Relaxed structures: P21/c HfO2(11-1) on Cmc21 Ag2GeS3(100)

2 cells of HfO2(11-1) on 2 of Ag2GeS3(100), with [101] along [010]; the film is strained by +4.6% and −1.4% in the plane and −1.0% along its normal. The learned potential PET-MAD placed the film on the substrate, for up to three pairs of terminations. DFT then relaxed up to 6 Å on each side of the interface, with the rest of the substrate held and the rest of the film rigid, and the same atoms of each slab alone.

The strained slab of P21/c HfO2(11-1) alone (48 Hf and 96 O atoms), relaxed in r2SCAN+rVV10:
144
Lattice="0 6.995 0 -12.8606 0 0 0 0 32" pbc="T T F"
O -3.018 2.599 7.017
O -9.448 6.097 7.017
O -0.648 0.781 7.546
O -10.265 2.216 7.461
O -7.079 4.279 7.546
O -3.835 5.714 7.461
Hf -2.825 0.839 7.906
Hf -9.255 4.337 7.906
O -7.282 0.454 8.048
O -0.851 3.951 8.048
O -4.901 0.957 8.07
O -11.331 4.455 8.07
Hf -12.172 2.448 8.16
Hf -5.742 5.946 8.16
Hf -9.321 0.541 8.377
Hf -6.401 2.375 8.429
Hf -2.891 4.038 8.377
Hf -12.831 5.873 8.429
O -11.421 0.337 8.956
O -4.991 3.834 8.956
O -8.342 2.609 9.104
O -1.912 6.106 9.104
O -2.593 2.07 9.454
O -9.023 5.567 9.454
O -11.945 2.593 10.111
O -5.515 6.091 10.111
O -6.171 2.033 10.481
O -12.601 5.531 10.481
O -9.484 0.795 10.655
O -3.054 4.293 10.655
Hf -11.624 0.589 11.034
Hf -5.193 4.086 11.034
O -0.784 0.788 11.243
Hf -8.189 2.34 11.239
O -7.214 4.285 11.243
Hf -1.759 5.837 11.239
Hf -2.297 2.198 11.432
Hf -8.727 5.696 11.432
O -3.252 0.248 11.457
O -9.682 3.746 11.457
Hf -5.246 0.459 11.664
Hf -11.676 3.956 11.664
O -7.388 0.224 12.032
O -0.957 3.722 12.032
O -4.307 2.491 12.156
O -10.738 5.988 12.156
O -11.453 1.963 12.549
O -5.023 5.46 12.549
O -7.81 2.462 13.242
O -1.38 5.96 13.242
O -2.107 1.926 13.627
O -8.538 5.424 13.627
O -5.43 0.714 13.762
O -11.861 4.211 13.762
Hf -7.589 0.486 14.134
Hf -1.158 3.984 14.134
O -9.595 0.689 14.329
O -3.165 4.187 14.329
Hf -4.083 2.244 14.367
Hf -10.514 5.742 14.367
Hf -11.117 2.091 14.53
Hf -4.686 5.589 14.53
O -12.035 0.149 14.57
O -5.604 3.646 14.57
Hf -1.182 0.353 14.761
Hf -7.612 3.851 14.761
O -3.34 0.129 15.131
O -9.77 3.627 15.131
O -0.228 2.413 15.27
O -6.658 5.911 15.27
O -7.392 1.874 15.655
O -0.962 5.372 15.655
O -3.749 2.374 16.348
O -10.179 5.872 16.348
O -10.907 1.838 16.733
O -4.477 5.335 16.733
O -1.369 0.625 16.868
O -7.799 4.123 16.868
Hf -3.527 0.398 17.24
Hf -9.958 3.895 17.24
O -5.534 0.601 17.435
O -11.964 4.098 17.435
Hf -0.022 2.156 17.473
Hf -6.452 5.654 17.473
Hf -7.055 2.003 17.636
Hf -0.625 5.5 17.636
O -7.973 0.061 17.676
O -1.543 3.558 17.676
Hf -9.981 0.265 17.867
Hf -3.551 3.763 17.867
O -12.139 0.041 18.237
O -5.709 3.538 18.237
O -9.027 2.325 18.376
O -2.597 5.822 18.376
O -3.331 1.786 18.762
O -9.761 5.283 18.762
O -12.548 2.286 19.454
O -6.118 5.783 19.454
O -6.846 1.75 19.839
O -0.415 5.247 19.839
O -10.184 0.528 19.966
O -3.753 4.025 19.966
Hf -12.325 0.295 20.34
Hf -5.895 3.793 20.34
O -1.456 0.497 20.569
Hf -8.846 2.049 20.575
O -7.886 3.995 20.569
Hf -2.416 5.547 20.575
O -10.358 3.468 20.747
O -3.928 6.966 20.747
Hf -2.956 1.91 20.762
Hf -9.386 5.408 20.762
Hf -5.949 0.166 20.97
Hf -12.379 3.663 20.97
O -1.658 3.448 21.355
O -8.088 6.946 21.355
O -4.968 2.219 21.52
O -11.399 5.716 21.52
O -12.041 1.665 21.893
O -5.611 5.162 21.893
O -8.592 2.162 22.56
O -2.162 5.659 22.56
O -2.806 1.645 22.905
O -9.236 5.142 22.905
O -6.163 0.425 23.047
O -12.594 3.922 23.047
Hf -8.261 0.192 23.632
Hf -4.742 1.864 23.58
Hf -1.831 3.689 23.632
Hf -11.172 5.361 23.58
Hf -11.829 1.8 23.845
Hf -5.399 5.298 23.845
O -6.252 3.288 23.915
O -12.683 6.786 23.915
O -10.298 0.285 24.007
O -3.868 3.783 24.007
Hf -8.317 3.395 24.096
Hf -1.886 6.893 24.096
O -0.872 2.03 24.545
O -10.503 3.469 24.466
O -7.302 5.527 24.545
O -4.073 6.966 24.466
O -8.113 1.646 24.992
O -1.683 5.144 24.992
